Relaxed crystal structures

LiSrP (P-6m2), relaxed in r2SCAN+rVV10:
{"group": "P-6m2", "cell": {"a": 4.27, "c": 4.231}, "sites": [["Li", "1a", 0, 0, 0], ["Sr", "1d", "1/3", "2/3", 0.5], ["P", "1e", "2/3", "1/3", 0]]}

LiCdP (P63mc), relaxed in r2SCAN+rVV10:
{"group": "P6_3mc", "cell": {"a": 4.23, "c": 7.205}, "sites": [["Li", "2a", 0, 0, 0.27], ["Cd", "2b", "1/3", "2/3", 0.0089], ["P", "2b", "1/3", "2/3", 0.3711]]}

Li2CdZnP2 (P3m1), relaxed in r2SCAN+rVV10:
{"group": "P3m1", "cell": {"a": 4.112, "c": 6.851}, "sites": [["Li", "1a", 0, 0, 0.23], ["Li", "1a", 0, 0, 0.7575], ["Zn", "1b", "1/3", "2/3", 0.0013], ["P", "1b", "1/3", "2/3", 0.3536], ["Cd", "1c", "2/3", "1/3", 0.5019], ["P", "1c", "2/3", "1/3", 0.8875]]}

LiMgP (P63mc), relaxed in r2SCAN:
{"group": "P6_3mc", "cell": {"a": 4.187, "c": 7.138}, "sites": [["Li", "2a", 0, 0, 0.25], ["Mg", "2b", "1/3", "2/3", -0.0169], ["P", "2b", "1/3", "2/3", 0.3495]]}

NaLi2Zn3P3 (R3m), no spin, relaxed in r2SCAN+rVV10:
{"group": "R3m", "cell": {"a": 4.043, "c": 29.744}, "sites": [["Zn", "3a", 0, 0, 0], ["P", "3a", 0, 0, 0.084], ["Zn", "3a", 0, 0, 0.7774], ["P", "3a", 0, 0, 0.8671], ["Zn", "3a", 0, 0, 0.2235], ["P", "3a", 0, 0, 0.3082], ["Na", "3a", 0, 0, 0.4866], ["Li", "3a", 0, 0, 0.5994], ["Li", "3a", 0, 0, 0.698]]}

NaLi2Zn3P3 (R3m), relaxed in r2SCAN+rVV10:
{"group": "R3m", "cell": {"a": 4.043, "c": 29.751}, "sites": [["Zn", "3a", 0, 0, 0], ["P", "3a", 0, 0, 0.084], ["Zn", "3a", 0, 0, 0.7774], ["P", "3a", 0, 0, 0.867], ["Zn", "3a", 0, 0, 0.2235], ["P", "3a", 0, 0, 0.3082], ["Na", "3a", 0, 0, 0.4866], ["Li", "3a", 0, 0, 0.5995], ["Li", "3a", 0, 0, 0.698]]}

NaLi2Zn3P3 (P3m1), no spin, relaxed in r2SCAN+rVV10:
{"group": "P3m1", "cell": {"a": 4.01, "c": 10.719}, "sites": [["Zn", "1a", 0, 0, 0], ["P", "1a", 0, 0, 0.237], ["Zn", "1c", "2/3", "1/3", 0.2816], ["P", "1c", "2/3", "1/3", 0.6213], ["Zn", "1b", "1/3", "2/3", 0.6925], ["P", "1b", "1/3", "2/3", 0.9281], ["Li", "1c", "2/3", "1/3", 0.0518], ["Na", "1b", "1/3", "2/3", 0.444], ["Li", "1a", 0, 0, 0.7609]]}

NaLi2Zn3P3 (R3m), no spin, relaxed in r2SCAN+rVV10:
{"group": "R3m", "cell": {"a": 4.019, "c": 30.482}, "sites": [["Zn", "3a", 0, 0, 0], ["P", "3a", 0, 0, 0.084], ["Zn", "3a", 0, 0, 0.7762], ["P", "3a", 0, 0, 0.8583], ["Zn", "3a", 0, 0, 0.2089], ["P", "3a", 0, 0, 0.3104], ["Li", "3a", 0, 0, 0.4784], ["Na", "3a", 0, 0, 0.5948], ["Li", "3a", 0, 0, 0.6978]]}

NaLi2Zn3P3 (R3m), relaxed in r2SCAN+rVV10:
{"group": "R3m", "cell": {"a": 4.019, "c": 30.488}, "sites": [["Zn", "3a", 0, 0, 0], ["P", "3a", 0, 0, 0.084], ["Zn", "3a", 0, 0, 0.7761], ["P", "3a", 0, 0, 0.8582], ["Zn", "3a", 0, 0, 0.2088], ["P", "3a", 0, 0, 0.3104], ["Li", "3a", 0, 0, 0.4783], ["Na", "3a", 0, 0, 0.5948], ["Li", "3a", 0, 0, 0.6977]]}

LiZnP (R3m), relaxed in r2SCAN:
{"group": "R3m", "cell": {"a": 3.988, "c": 29.428}, "sites": [["Zn", "3a", 0, 0, 0], ["P", "3a", 0, 0, 0.0848], ["Zn", "3a", 0, 0, 0.7802], ["P", "3a", 0, 0, 0.8635], ["Zn", "3a", 0, 0, 0.2212], ["P", "3a", 0, 0, 0.3068], ["Li", "3a", 0, 0, 0.4887], ["Li", "3a", 0, 0, 0.6001], ["Li", "3a", 0, 0, 0.7005]]}

NaLi2Zn3P3 (R3m), relaxed in r2SCAN:
{"group": "R3m", "cell": {"a": 4.068, "c": 30.024}, "sites": [["Zn", "3a", 0, 0, 0], ["P", "3a", 0, 0, 0.0855], ["Zn", "3a", 0, 0, 0.777], ["P", "3a", 0, 0, 0.8608], ["Zn", "3a", 0, 0, 0.2177], ["P", "3a", 0, 0, 0.3078], ["Li", "3a", 0, 0, 0.4897], ["Na", "3a", 0, 0, 0.5993], ["Li", "3a", 0, 0, 0.3875]]}

NaLi2Zn3P3 (R3m), relaxed in r2SCAN:
{"group": "R3m", "cell": {"a": 4.001, "c": 33.914}, "sites": [["Zn", "3a", 0, 0, 0], ["P", "3a", 0, 0, 0.129], ["Zn", "3a", 0, 0, 0.8115], ["P", "3a", 0, 0, 0.8932], ["Zn", "3a", 0, 0, 0.2419], ["P", "3a", 0, 0, 0.3257], ["Li", "3a", 0, 0, 0.517], ["Li", "3a", 0, 0, 0.6165], ["Na", "3a", 0, 0, 0.4119]]}
